Relaxed structures from a DFT study of interstitial C near the interface of SiO2 on the polar faces of 4H-SiC

They can include metastable forms and reference structures, such as a clean host or a free molecule. Learned potentials proposed many of the starting structures, and made any amorphous part.

A periodic cell (C92H8O63Si120, charge -1, net moment 1 μB), relaxed in r2SCAN:
283
Lattice="11.0972 0 0 -0.4268 11.089 0 -0.8096 0.6209 25.9901" pbc="T T T"
C 4.045 4.621 0.496
C 3.162 7.616 0.62
C 10.837 0.104 0.746
C 7.951 1.03 0.731
C 4.917 1.624 0.657
C 0.962 5.291 0.721
C 6.146 6.849 0.692
C 8.264 9.01 0.703
C 1.875 2.374 0.757
C 10.004 3.04 0.774
C 7.024 3.879 0.769
C 9.176 6.057 0.812
C 0.175 8.28 0.798
C 5.29 9.807 0.787
C 2.306 10.552 0.756
Si 3.615 2.889 1.232
Si 2.745 5.844 1.16
Si 6.586 2.164 1.341
Si 5.726 5.118 1.28
Si 7.843 7.308 1.346
Si 4.869 8.074 1.325
Si 1.888 8.81 1.334
Si 7.025 10.309 1.261
Si 1.444 0.652 1.367
Si 0.594 3.57 1.374
Si 8.731 4.306 1.379
Si -0.233 6.577 1.428
Si 9.972 9.493 1.362
Si 4.022 11.033 1.361
Si 9.625 1.356 1.483
C 2.749 5.837 3.123
C 6.594 2.146 3.232
C 3.617 2.894 3.163
C 5.727 5.104 3.188
C 7.873 7.31 3.232
C 4.878 8.064 3.214
C 1.904 8.799 3.226
C 7.032 10.306 3.189
C 4.033 11.03 3.241
C 1.464 0.664 3.252
C 9.6 1.384 3.323
C 0.615 3.604 3.257
C 8.733 4.351 3.257
C -0.222 6.566 3.284
C 9.997 9.516 3.251
Si 3.182 1.173 3.849
Si 5.31 3.382 3.838
Si 2.337 4.121 3.817
Si 4.45 6.333 3.819
Si 1.496 7.066 3.846
Si 6.593 8.565 3.833
Si 6.172 0.426 3.858
Si 0.207 1.891 3.913
Si 8.298 2.628 3.887
Si 10.443 4.839 3.887
Si 7.437 5.588 3.852
Si 9.581 7.8 3.881
Si 3.608 9.3 3.858
Si 0.617 10.021 3.869
Si 8.726 10.748 3.892
C 5.321 3.381 5.743
C 2.345 4.123 5.732
C 7.449 5.594 5.748
C 4.464 6.338 5.729
C 1.498 7.07 5.744
C 6.6 8.564 5.738
C 6.179 0.421 5.755
C 3.19 1.171 5.752
C 0.205 1.897 5.79
C 8.304 2.634 5.772
C 10.446 4.849 5.77
C 9.59 7.807 5.767
C 3.617 9.301 5.753
C 0.628 10.027 5.764
C 8.731 10.76 5.777
Si 1.488 0.667 6.393
Si 9.586 1.401 6.393
Si 6.596 2.144 6.387
Si 3.621 2.892 6.379
Si 0.641 3.627 6.384
Si 8.734 4.362 6.382
Si 5.742 5.107 6.371
Si 2.771 5.843 6.377
Si -0.214 6.578 6.375
Si 7.875 7.325 6.371
Si 4.895 8.065 6.369
Si 1.917 8.797 6.379
Si 10.017 9.534 6.391
Si 7.024 10.28 6.395
Si 4.046 11.026 6.384
C 1.493 0.672 8.278
C 9.591 1.407 8.271
C 6.6 2.143 8.278
C 3.63 2.89 8.274
C 0.649 3.631 8.267
C 8.744 4.364 8.262
C 5.75 5.111 8.262
C 2.777 5.846 8.271
C -0.207 6.586 8.255
C 7.881 7.332 8.253
C 4.903 8.068 8.263
C 1.924 8.802 8.265
C 10.023 9.545 8.272
C 7.03 10.287 8.286
C 4.052 11.027 8.279
Si 7.889 0.925 8.927
Si 4.899 1.659 8.938
Si 1.928 2.402 8.909
Si 10.039 3.127 8.889
Si 7.028 3.87 8.888
Si 4.051 4.612 8.916
Si 1.071 5.354 8.904
Si 9.172 6.103 8.865
Si 6.179 6.837 8.9
Si 3.205 7.572 8.91
Si 0.214 8.315 8.888
Si 8.312 9.053 8.905
Si 5.325 9.79 8.921
Si 2.349 10.528 8.903
Si -0.649 11.275 8.904
C 9.177 6.109 10.731
C 7.898 0.932 10.835
C 1.938 2.409 10.798
C 10.054 3.124 10.769
C 7.036 3.868 10.762
C 4.059 4.615 10.818
C 1.079 5.357 10.802
C 6.183 6.841 10.794
C 3.214 7.579 10.814
C 0.219 8.322 10.765
C 8.316 9.059 10.797
C 5.331 9.793 10.824
C 2.353 10.533 10.786
C -0.646 11.287 10.792
C 4.903 1.659 10.861
Si 8.765 4.37 11.312
Si 1.501 0.682 11.392
Si 0.651 3.628 11.431
Si 5.783 5.106 11.412
Si 2.788 5.855 11.447
Si -0.221 6.594 11.374
Si 7.899 7.319 11.403
Si 1.921 8.815 11.409
Si 10.036 9.555 11.392
Si 9.61 1.429 11.467
Si 6.621 2.167 11.475
Si 3.622 2.905 11.492
Si 4.919 8.073 11.472
Si 7.038 10.292 11.453
Si 4.043 11.006 11.477
C 8.792 4.367 13.111
C 1.511 0.682 13.242
C -0.221 6.606 13.238
C 0.662 3.618 13.33
C 5.812 5.104 13.28
C 2.806 5.877 13.347
C 7.914 7.312 13.285
C 1.912 8.823 13.281
C 10.043 9.566 13.259
C 7.036 10.302 13.341
C 9.62 1.44 13.427
C 6.625 2.174 13.391
C 3.614 2.922 13.445
C 4.936 8.073 13.415
C 4.039 10.985 13.391
Si 10.444 4.873 13.841
Si 7.577 5.541 13.878
Si 4.557 6.32 13.936
Si 1.46 7.109 13.878
Si 9.623 7.832 13.852
Si 0.643 10.06 13.876
Si 8.759 10.775 13.934
Si 6.168 0.439 13.994
Si 3.194 1.151 13.957
Si 0.275 1.888 13.952
Si 8.356 2.771 13.972
Si 5.356 3.426 13.983
Si 2.298 4.201 14.026
Si 6.678 8.556 13.974
Si 3.575 9.234 14.048
H 1.267 7.167 15.319
O 9.552 7.964 15.484
O 0.685 10.23 15.519
O 5.994 0.47 15.596
O 3.005 1.005 15.588
O 0.528 1.697 15.597
O 5.373 3.637 15.617
O 1.995 4.492 15.628
C 8.039 4.911 15.617
O 4.758 6.187 15.567
O 7.005 8.571 15.601
O 8.757 10.528 15.562
C 8.401 3.599 15.702
O 3.323 8.945 15.66
Si 1.571 0.551 16.218
Si 8.496 9.025 16.154
H 8.023 5.517 16.515
Si 5.099 4.935 16.56
H -0.537 1.96 16.824
Si 2.319 5.15 17.091
O 2.371 6.769 17.083
Si 3.04 8.256 17.131
Si 6.168 0.747 17.192
O 7.291 1.852 17.324
Si 8.599 2.776 17.379
O 3.789 4.596 17.434
O 9.951 1.944 17.576
O 6.142 5.336 17.718
O 8.743 8.993 17.717
O 1.622 0.431 17.818
O 4.816 1.378 17.85
O 4.484 8.162 17.833
O 6.032 10.352 17.759
O 2.043 9.131 18.059
O 1.399 4.59 18.295
O 8.562 3.969 18.46
Si 5.532 9.098 18.636
O 8.896 6.587 18.78
Si 8.345 8.092 18.999
Si 1.433 10.346 18.955
O 6.733 8.12 19.075
Si 4.481 2.225 19.199
O 2.903 2.602 19.215
Si 5.785 5.072 19.32
O 5.379 3.521 19.441
Si 8.608 5.165 19.514
Si 1.779 3.68 19.609
O 0.013 10.056 19.648
O 7.985 1.005 19.731
H 4.732 5.959 19.806
O 4.803 9.65 19.945
O 0.425 2.977 20.134
O 7.135 5.304 20.183
O 2.452 10.669 20.191
O 8.982 8.703 20.33
O 4.809 1.254 20.438
O 9.736 4.889 20.625
Si 4.004 10.806 20.71
O 2.352 4.6 20.85
Si 10.07 9.772 20.87
Si 8.553 1.073 21.157
Si -0.65 3.552 21.226
O 9.332 11.041 21.5
O 9.349 2.475 21.617
O 1.029 6.648 21.756
O -0.191 9.009 22.049
Si 1.566 5.167 22.154
O 4.491 10.628 22.248
O 7.355 0.894 22.334
O 0.308 4.157 22.445
Si 0.196 7.623 22.737
Si 5.612 11.481 23.087
O 9.957 6.804 23.207
O 2.465 5.398 23.498
O 5.186 1.5 23.885
O 1.153 7.889 24.035
O 8.806 4.467 24.107
O 4.143 3.68 24.244
O 9.763 2.034 24.299
O 5.028 5.986 24.291
O 3.931 8.194 24.267
O 6.681 8.202 24.281
O 2.369 10.115 24.335
O 8.684 10.355 24.346
O -0.019 11.216 24.335
O 2.586 1.596 24.385
O 6.099 10.589 24.352
Si 9.585 5.874 24.463
Si 3.642 5.145 24.584
Si 4.058 2.183 24.762
Si 5.304 7.5 24.808
Si 2.432 8.558 24.755
Si 7.295 9.643 24.834
Si 1.478 11.316 24.9
Si 9.606 11.619 24.854
Si 8.787 3.112 25.025
O 7.441 2.123 25.325
O -0.1 5.647 25.282
O 8.561 6.772 25.359
H 0.987 3.01 25.652
H 6.243 4.484 25.664
H -0.652 8.853 25.692
H 4.452 10.442 25.685

A periodic cell (C92H8O63Si120, charge -1, net moment 1 μB), relaxed in r2SCAN:
283
Lattice="11.0972 0 0 -0.4268 11.089 0 -0.8096 0.6209 25.9901" pbc="T T T"
C 4.059 4.626 0.501
C 4.928 1.625 0.644
C 3.168 7.617 0.619
C 7.957 1.033 0.731
C 0.969 5.293 0.722
C 6.154 6.855 0.694
C 8.271 9.018 0.698
C 10.846 0.104 0.757
C 1.882 2.376 0.752
C 10.009 3.043 0.778
C 7.03 3.882 0.771
C 9.181 6.058 0.808
C 0.179 8.281 0.794
C 5.299 9.808 0.778
C 2.314 10.553 0.75
Si 3.622 2.891 1.231
Si 2.751 5.845 1.166
Si 6.593 2.168 1.344
Si 5.736 5.122 1.29
Si 7.85 7.312 1.348
Si 4.874 8.077 1.328
Si 1.892 8.81 1.335
Si 7.029 10.313 1.267
Si 1.455 0.655 1.372
Si 0.601 3.572 1.379
Si 8.734 4.31 1.386
Si -0.229 6.577 1.429
Si 9.978 9.492 1.372
Si 4.03 11.035 1.358
Si 9.629 1.358 1.49
C 2.748 5.838 3.12
C 1.464 0.664 3.25
C 6.592 2.147 3.228
C 3.616 2.894 3.156
C 5.726 5.106 3.188
C 7.873 7.313 3.228
C 4.876 8.066 3.21
C 1.902 8.799 3.221
C 7.031 10.307 3.186
C 4.032 11.031 3.233
C 9.598 1.384 3.323
C 0.614 3.604 3.255
C 8.732 4.351 3.257
C -0.225 6.566 3.281
C 9.996 9.516 3.251
Si 3.181 1.173 3.85
Si 5.307 3.382 3.839
Si 2.335 4.12 3.819
Si 4.447 6.335 3.821
Si 1.492 7.067 3.847
Si 6.59 8.566 3.834
Si 6.168 0.426 3.858
Si 0.206 1.892 3.917
Si 8.296 2.629 3.89
Si 10.441 4.839 3.891
Si 7.436 5.589 3.854
Si 9.579 7.799 3.885
Si 3.603 9.301 3.858
Si 0.616 10.022 3.872
Si 8.724 10.749 3.896
C 6.168 0.42 5.748
C 3.181 1.17 5.746
C 5.311 3.38 5.736
C 2.336 4.122 5.728
C 7.441 5.594 5.743
C 4.453 6.339 5.723
C 1.487 7.071 5.74
C 6.59 8.563 5.731
C 3.605 9.301 5.748
C 0.197 1.896 5.788
C 8.295 2.633 5.768
C 10.438 4.848 5.767
C 9.582 7.806 5.763
C 0.62 10.028 5.76
C 8.723 10.759 5.774
Si 1.479 0.666 6.396
Si 9.577 1.401 6.396
Si 6.585 2.142 6.385
Si 3.61 2.89 6.379
Si 0.631 3.626 6.39
Si 8.725 4.361 6.384
Si 5.731 5.107 6.367
Si 2.758 5.843 6.377
Si -0.224 6.577 6.378
Si 7.866 7.324 6.37
Si 4.882 8.066 6.366
Si 1.904 8.797 6.383
Si 10.009 9.533 6.394
Si 7.013 10.28 6.392
Si 4.035 11.025 6.384
C 5.73 5.109 8.249
C 7.866 7.332 8.244
C 1.478 0.67 8.275
C 9.577 1.406 8.268
C 6.583 2.139 8.267
C 3.611 2.886 8.266
C 0.631 3.628 8.268
C 8.727 4.362 8.256
C 2.755 5.846 8.264
C -0.224 6.583 8.252
C 4.884 8.069 8.253
C 1.904 8.8 8.267
C 10.012 9.541 8.268
C 7.012 10.287 8.274
C 4.034 11.024 8.273
Si 7.873 0.924 8.922
Si 4.881 1.656 8.935
Si 1.909 2.4 8.915
Si 10.019 3.127 8.898
Si 7.009 3.867 8.879
Si 4.026 4.609 8.905
Si 1.05 5.351 8.911
Si 9.155 6.101 8.866
Si 6.16 6.837 8.887
Si 3.186 7.569 8.909
Si 0.194 8.306 8.899
Si 8.297 9.057 8.895
Si 5.308 9.789 8.916
Si 2.331 10.526 8.909
Si -0.664 11.272 8.906
C 7.006 3.865 10.74
C 9.151 6.109 10.725
C 7.878 0.932 10.82
C 4.881 1.654 10.849
C 1.912 2.405 10.802
C 10.025 3.127 10.775
C 4.023 4.61 10.793
C 1.05 5.351 10.805
C 6.157 6.843 10.77
C 3.19 7.574 10.808
C 0.192 8.303 10.781
C 8.297 9.068 10.773
C 5.309 9.792 10.815
C 2.329 10.528 10.791
C -0.664 11.281 10.785
Si 8.723 4.377 11.324
Si 1.474 0.68 11.403
Si 0.624 3.624 11.45
Si 5.747 5.103 11.374
Si 2.759 5.848 11.443
Si -0.253 6.569 11.407
Si 7.873 7.329 11.374
Si 1.896 8.806 11.415
Si 10.014 9.553 11.392
Si 7.021 10.294 11.436
Si 9.589 1.426 11.469
Si 6.605 2.167 11.466
Si 3.602 2.901 11.485
Si 4.896 8.07 11.458
Si 4.022 11.005 11.475
C 8.726 4.394 13.113
C 5.743 5.101 13.218
C 7.881 7.349 13.231
C 1.481 0.68 13.255
C 0.633 3.617 13.341
C 2.772 5.871 13.341
C -0.263 6.555 13.286
C 1.884 8.809 13.287
C 10.019 9.557 13.258
C 7.016 10.305 13.322
C 9.601 1.434 13.4
C 6.612 2.171 13.368
C 3.602 2.916 13.439
C 4.909 8.068 13.397
C 4.019 10.982 13.396
Si 7.48 5.59 13.818
Si 9.59 7.814 13.836
Si 5.358 3.422 13.942
Si 10.363 4.81 13.924
Si 4.521 6.312 13.91
Si 1.423 7.09 13.888
Si 6.65 8.563 13.948
Si 0.618 10.052 13.878
Si 8.738 10.779 13.926
Si 6.161 0.444 13.959
Si 3.165 1.15 13.951
Si 0.231 1.892 13.984
Si 8.356 2.789 14.007
Si 2.278 4.186 14.009
Si 3.553 9.224 14.034
H 1.269 7.158 15.333
O 4.749 6.171 15.542
O 9.517 7.946 15.464
O 0.675 10.209 15.526
O 6.06 0.449 15.581
O 2.969 1.014 15.584
O 0.455 1.661 15.634
O 5.514 3.638 15.578
O 2.058 4.442 15.629
O 6.963 8.581 15.583
O 8.73 10.512 15.56
C 8.88 3.562 15.694
C 9.906 4.429 15.664
O 3.332 8.932 15.658
Si 8.467 8.999 16.121
Si 1.532 0.548 16.208
Si 5.188 4.93 16.504
H 8.31 3.347 16.578
H 10.362 1.93 17.146
Si 2.386 5.104 17.075
O 2.394 6.725 17.081
Si 3.05 8.21 17.103
Si 6.149 0.696 17.159
O 3.883 4.578 17.406
O 7.359 1.699 17.466
O 4.799 1.405 17.735
O 6.265 5.28 17.659
O 8.718 8.923 17.694
O 4.496 8.097 17.813
O 5.978 10.334 17.842
O 1.226 11.498 17.813
O 9.988 1.522 17.943
O 2.075 9.088 18.061
O 1.513 4.552 18.323
Si 8.576 2.077 18.457
Si 5.529 9.003 18.644
O 8.643 3.679 18.719
O 8.919 6.454 18.762
Si 8.365 7.966 18.943
Si 1.47 10.32 18.923
Si 4.528 2.185 19.134
O 6.753 8.037 19.062
Si 5.842 5.02 19.241
O 2.967 2.562 19.311
O 5.466 3.453 19.39
Si 1.865 3.683 19.649
Si 8.646 5.058 19.554
O 0.053 10.025 19.641
H 4.769 5.892 19.709
O 8.192 1.279 19.816
O 4.821 9.501 19.999
O 0.488 3.014 20.192
O 7.155 5.243 20.17
O 2.495 10.659 20.16
O 4.978 1.131 20.275
O 9.022 8.614 20.265
O 9.749 4.886 20.727
Si 4.049 10.741 20.662
Si -0.999 9.68 20.816
O 2.429 4.613 20.888
Si 8.689 1.112 21.326
Si -0.547 3.601 21.305
O 9.303 10.96 21.413
O 9.503 2.459 21.735
O 1.058 6.662 21.754
O -0.203 8.989 22.049
Si 1.648 5.21 22.179
O 4.51 10.657 22.22
O 7.361 0.9 22.255
O 0.402 4.19 22.512
Si 0.206 7.61 22.747
Si 5.612 11.499 23.073
O 9.968 6.788 23.202
O 2.526 5.483 23.515
O 5.213 1.548 23.84
O 1.15 7.897 24.041
O 8.829 4.453 24.096
O 4.123 3.689 24.228
O 9.766 2.026 24.317
O 5.076 5.982 24.308
O 3.938 8.179 24.265
O 6.682 8.229 24.277
O 2.381 10.107 24.328
O 8.697 10.372 24.335
O 6.137 10.624 24.318
O -0.006 11.225 24.33
O 2.615 1.578 24.365
Si 9.59 5.868 24.467
Si 3.679 5.163 24.608
Si 4.072 2.193 24.752
Si 5.32 7.504 24.817
Si 2.441 8.552 24.76
Si 7.309 9.658 24.837
Si 1.494 11.311 24.899
Si 9.627 11.618 24.884
Si 8.795 3.115 25.042
O 7.443 2.132 25.32
O -0.094 5.653 25.282
O 8.55 6.756 25.349
H 0.991 3.01 25.647
H 6.253 4.491 25.666
H -0.652 8.855 25.689
H 4.457 10.44 25.676

A periodic cell (C92H8O63Si120, charge -1, net moment 1 μB), relaxed in r2SCAN:
283
Lattice="11.0972 0 0 -0.4268 11.089 0 -0.8096 0.6209 25.9901" pbc="T T T"
C 4.064 4.636 0.503
C 4.937 1.633 0.635
C 3.17 7.624 0.622
C 7.963 1.043 0.729
C 0.972 5.302 0.723
C 6.159 6.863 0.695
C 8.275 9.03 0.689
C 10.853 0.112 0.752
C 1.888 2.382 0.751
C 10.016 3.052 0.777
C 7.034 3.89 0.773
C 9.183 6.067 0.809
C 0.183 8.288 0.796
C 5.307 9.815 0.771
C 2.319 10.56 0.75
Si 3.629 2.896 1.228
Si 2.754 5.852 1.169
Si 6.598 2.174 1.344
Si 5.74 5.129 1.293
Si 7.854 7.323 1.346
Si 4.878 8.084 1.328
Si 1.895 8.817 1.338
Si 7.035 10.321 1.266
Si 1.46 0.66 1.373
Si 0.607 3.578 1.379
Si 8.739 4.317 1.386
Si -0.226 6.585 1.432
Si 9.983 9.5 1.369
Si 4.036 11.042 1.354
Si 9.635 1.365 1.488
C 2.749 5.839 3.122
C 6.593 2.147 3.229
C 3.62 2.894 3.156
C 5.728 5.108 3.191
C 7.875 7.317 3.228
C 4.877 8.069 3.211
C 1.904 8.801 3.225
C 7.033 10.309 3.185
C 4.035 11.032 3.232
C 1.467 0.665 3.252
C 9.601 1.384 3.322
C 0.618 3.605 3.256
C 8.735 4.352 3.257
C -0.223 6.568 3.283
C 9.998 9.518 3.251
Si 5.309 3.382 3.842
Si 2.34 4.121 3.82
Si 4.447 6.337 3.824
Si 6.591 8.567 3.837
Si 6.17 0.425 3.86
Si 3.184 1.174 3.854
Si 0.208 1.891 3.918
Si 8.297 2.628 3.889
Si 10.444 4.84 3.891
Si 7.438 5.591 3.855
Si 1.494 7.067 3.851
Si 9.58 7.801 3.888
Si 3.605 9.303 3.863
Si 0.617 10.022 3.877
Si 8.725 10.748 3.896
C 6.167 0.411 5.75
C 5.31 3.374 5.741
C 2.34 4.118 5.73
C 7.439 5.589 5.743
C 4.451 6.336 5.725
C 1.489 7.065 5.744
C 6.588 8.559 5.735
C 3.181 1.166 5.755
C 0.197 1.891 5.79
C 8.294 2.625 5.767
C 10.439 4.842 5.767
C 9.582 7.801 5.768
C 3.605 9.297 5.754
C 0.618 10.023 5.769
C 8.721 10.75 5.775
Si 1.477 0.662 6.406
Si 9.575 1.39 6.394
Si 6.583 2.131 6.385
Si 3.609 2.886 6.391
Si 0.635 3.621 6.387
Si 8.724 4.353 6.38
Si 5.727 5.103 6.367
Si 2.759 5.836 6.386
Si -0.222 6.57 6.379
Si 7.863 7.319 6.371
Si 4.882 8.06 6.375
Si 1.904 8.79 6.39
Si 10.007 9.526 6.402
Si 7.013 10.272 6.4
Si 4.034 11.019 6.393
C 5.723 5.102 8.247
C 7.86 7.321 8.245
C 1.472 0.663 8.289
C 9.571 1.386 8.263
C 6.577 2.12 8.263
C 3.608 2.878 8.285
C 0.637 3.62 8.261
C 8.725 4.347 8.251
C 2.755 5.833 8.28
C -0.221 6.571 8.253
C 4.882 8.055 8.265
C 1.901 8.787 8.275
C 10.006 9.529 8.28
C 7.011 10.274 8.287
C 4.03 11.013 8.284
Si 7.869 0.912 8.935
Si 4.879 1.645 8.949
Si 1.903 2.394 8.934
Si 10.03 3.102 8.871
Si 6.99 3.849 8.858
Si 4.03 4.6 8.928
Si 1.048 5.336 8.922
Si 9.154 6.095 8.852
Si 6.159 6.822 8.9
Si 3.184 7.557 8.923
Si 0.191 8.292 8.907
Si 8.292 9.038 8.913
Si 5.306 9.776 8.928
Si 2.323 10.514 8.917
Si -0.672 11.26 8.921
C 10.043 3.088 10.726
C 6.976 3.837 10.704
C 9.149 6.089 10.701
C 7.871 0.917 10.839
C 1.897 2.4 10.836
C 4.033 4.6 10.831
C 1.046 5.332 10.825
C 6.159 6.819 10.791
C 3.187 7.557 10.825
C 0.185 8.283 10.789
C 8.29 9.036 10.8
C 5.305 9.773 10.826
C 2.314 10.51 10.796
C -0.679 11.266 10.805
C 4.873 1.64 10.867
Si 8.717 4.321 11.186
Si 1.461 0.663 11.417
Si 5.768 5.082 11.413
Si -0.267 6.547 11.409
Si 7.876 7.288 11.404
Si 1.886 8.787 11.424
Si 10.007 9.533 11.409
Si 9.578 1.425 11.496
Si 6.599 2.156 11.494
Si 3.594 2.889 11.508
Si 0.591 3.613 11.481
Si 2.758 5.831 11.468
Si 4.897 8.05 11.475
Si 7.017 10.273 11.458
Si 4.009 10.986 11.472
C 8.703 4.243 12.909
C 1.471 0.661 13.271
C 5.808 5.072 13.29
C -0.293 6.517 13.293
C 7.892 7.262 13.284
C 1.868 8.777 13.296
C 10.01 9.537 13.274
C 7.014 10.269 13.345
C 9.585 1.439 13.437
C 6.591 2.156 13.403
C 0.554 3.618 13.433
C 2.775 5.845 13.374
C 4.913 8.042 13.416
C 3.996 10.956 13.37
C 3.57 2.909 13.464
Si 7.648 5.424 13.832
Si 10.158 4.785 13.883
Si 4.549 6.285 13.939
Si 1.403 7.054 13.9
Si 9.59 7.791 13.856
Si 0.609 10.028 13.889
Si 8.73 10.778 13.95
Si 6.138 0.409 13.965
Si 3.16 1.129 13.952
Si 0.21 1.857 13.999
Si 5.34 3.393 13.966
Si 6.662 8.515 13.974
Si 3.546 9.204 14.032
Si 2.237 4.176 14.054
Si 8.326 2.795 14.187
C 8.742 4.583 15.214
H 1.243 7.128 15.347
O 9.542 7.903 15.493
O 0.683 10.191 15.539
O 2.976 1.007 15.587
O 5.486 3.612 15.606
O 4.782 6.156 15.575
O 6.991 8.538 15.611
O 8.773 10.464 15.568
O 5.441 11.361 15.562
O 0.451 1.641 15.662
O 8.191 1.869 15.669
O 2.015 4.45 15.682
O 3.312 8.92 15.654
Si 8.496 8.973 16.134
Si 1.552 0.527 16.214
H 8.761 4.749 16.288
Si 5.19 4.903 16.533
C 7.68 1.789 16.926
Si 6.2 0.71 17.074
H -0.525 1.782 17.15
Si 2.407 5.114 17.113
O 2.426 6.73 17.103
Si 3.069 8.223 17.11
O 3.893 4.572 17.447
O 6.296 5.256 17.658
O 8.752 8.974 17.708
O 4.925 1.489 17.754
O 4.527 8.146 17.795
O 1.267 11.489 17.818
O 6.028 10.398 17.888
O 10.252 1.677 18.06
O 2.088 9.079 18.081
Si 8.77 2.251 18.32
O 1.513 4.571 18.352
O 8.868 3.87 18.548
Si 5.554 9.049 18.639
O 8.996 6.55 18.756
Si 1.486 10.316 18.935
Si 8.381 8.034 18.957
O 6.768 8.06 19.048
Si 4.584 2.22 19.157
O 3.02 2.611 19.325
Si 5.92 5.035 19.258
O 5.518 3.484 19.458
Si 8.76 5.141 19.523
O 0.064 10.022 19.64
O 8.193 1.533 19.686
Si 1.901 3.712 19.682
H 4.874 5.936 19.731
O 4.831 9.513 20
O 7.265 5.244 20.14
O 2.502 10.662 20.175
O 4.983 1.142 20.287
O 0.546 3.027 20.252
O 8.996 8.673 20.296
O 9.838 4.951 20.711
Si 4.058 10.749 20.667
Si 10.082 9.747 20.809
O 2.444 4.681 20.902
Si 8.66 1.231 21.204
Si -0.51 3.649 21.323
O 9.271 11.068 21.279
O 9.49 2.539 21.713
O 1.051 6.73 21.763
O 7.339 0.961 22.138
O -0.252 9.061 22.071
Si 1.655 5.28 22.19
O 4.521 10.67 22.223
O 0.421 4.248 22.538
Si 0.18 7.672 22.752
Si 5.634 11.546 23.03
O 9.957 6.824 23.205
O 2.538 5.555 23.522
O 5.232 1.591 23.808
O 1.125 7.948 24.047
O 8.839 4.469 24.095
O 4.093 3.709 24.214
O 9.768 2.037 24.308
O 5.091 5.991 24.314
O 3.931 8.175 24.266
O 6.668 8.263 24.273
O 2.4 10.121 24.335
O 8.724 10.372 24.326
O 6.19 10.685 24.271
O 0.008 11.246 24.325
O 2.632 1.583 24.357
Si 9.591 5.89 24.466
Si 3.682 5.187 24.61
Si 4.084 2.21 24.736
Si 5.321 7.517 24.819
Si 2.438 8.564 24.763
Si 7.318 9.685 24.823
Si 1.507 11.322 24.899
Si 9.639 11.63 24.877
Si 8.803 3.128 25.039
O 7.448 2.149 25.319
O -0.093 5.677 25.28
O 8.541 6.767 25.349
H 0.996 3.014 25.646
H 6.256 4.499 25.669
H -0.646 8.86 25.691
H 4.467 10.447 25.668
